Relaxed crystal structures

LiTaO3 (Pnma), relaxed in r2SCANh:
{"group": "Pnma", "cell": {"a": 5.065, "b": 8.471, "c": 4.691}, "sites": [["Li", "4a", 0, 0, 0], ["Ta", "4c", 0.0568, 0.25, 0.4433], ["O", "4c", 0.3923, 0.25, 0.6921], ["O", "8d", 0.2021, 0.6023, 0.7069]]}

LiNbO3 (R-3), relaxed in HSEsol:
{"group": "R-3", "cell": {"a": 5.166, "c": 14.097}, "sites": [["Li", "6c", 0, 0, 0.3568], ["Nb", "6c", 0, 0, 0.1447], ["O", "18f", 0.3168, 0.0302, 0.2441]]}

NaNbO3 (R-3), relaxed in r2SCANh:
{"group": "R-3", "cell": {"a": 5.328, "c": 15.514}, "sites": [["Na", "6c", 0, 0, 0.3578], ["Nb", "6c", 0, 0, 0.1483], ["O", "18f", 0.3225, 0.0524, 0.2387]]}

NaNbO3 (Cmc21), relaxed in r2SCANh:
{"group": "Cmc2_1", "cell": {"a": 3.013, "b": 10.371, "c": 7.528}, "sites": [["Na", "4a", 0, 0.2598, 0.25], ["Nb", "4a", 0, 0.9963, 0.0048], ["O", "4a", 0, 0.9365, 0.2387], ["O", "4a", 0, 0.619, 0.0434], ["O", "4a", 0, 0.381, 0.9348]]}

RbNbO3 (Cmcm), relaxed in r2SCANh:
{"group": "Cmcm", "cell": {"a": 7.47, "b": 8.709, "c": 5.605}, "sites": [["Rb", "4c", 0, 0.6163, 0.25], ["Nb", "4c", 0, 0.0692, 0.25], ["O", "4c", 0, 0.2714, 0.25], ["O", "8e", 0.1683, 0, 0]]}

KNbO3 (R-3), relaxed in r2SCANh:
{"group": "R-3", "cell": {"a": 5.439, "c": 17.685}, "sites": [["K", "6c", 0, 0, 0.3611], ["Nb", "6c", 0, 0, 0.1544], ["O", "18f", 0.3267, 0.0862, 0.2318]]}

NaNbO3 (R-3c), relaxed in r2SCANh:
{"group": "R-3c", "cell": {"a": 5.317, "c": 31.644}, "sites": [["Na", "12c", 0, 0, 0.0714], ["Nb", "12c", 0, 0, 0.1755], ["O", "36f", 0.011, 0.6141, 0.0354]]}

NaNbO3 (P-31c), relaxed in r2SCANh:
{"group": "P-31c", "cell": {"a": 5.32, "c": 10.577}, "sites": [["Na", "4f", "1/3", "2/3", 0.9538], ["Nb", "2a", 0, 0, 0.25], ["Nb", "2c", "1/3", "2/3", 0.25], ["O", "12i", 0.273, 0.335, 0.1439]]}

NaNbO3 (R-3), relaxed in r2SCANh:
{"group": "R-3", "cell": {"a": 5.329, "c": 47.373}, "sites": [["Na", "6c", 0, 0, 0.046], ["Na", "6c", 0, 0, 0.7294], ["Na", "6c", 0, 0, 0.8208], ["Nb", "6c", 0, 0, 0.3394], ["Nb", "6c", 0, 0, 0.1132], ["Nb", "6c", 0, 0, 0.4391], ["O", "18f", 0.9889, 0.3853, 0.0235], ["O", "18f", 0.6712, 0.9422, 0.0858], ["O", "18f", 0.6654, 0.7245, 0.1332]]}
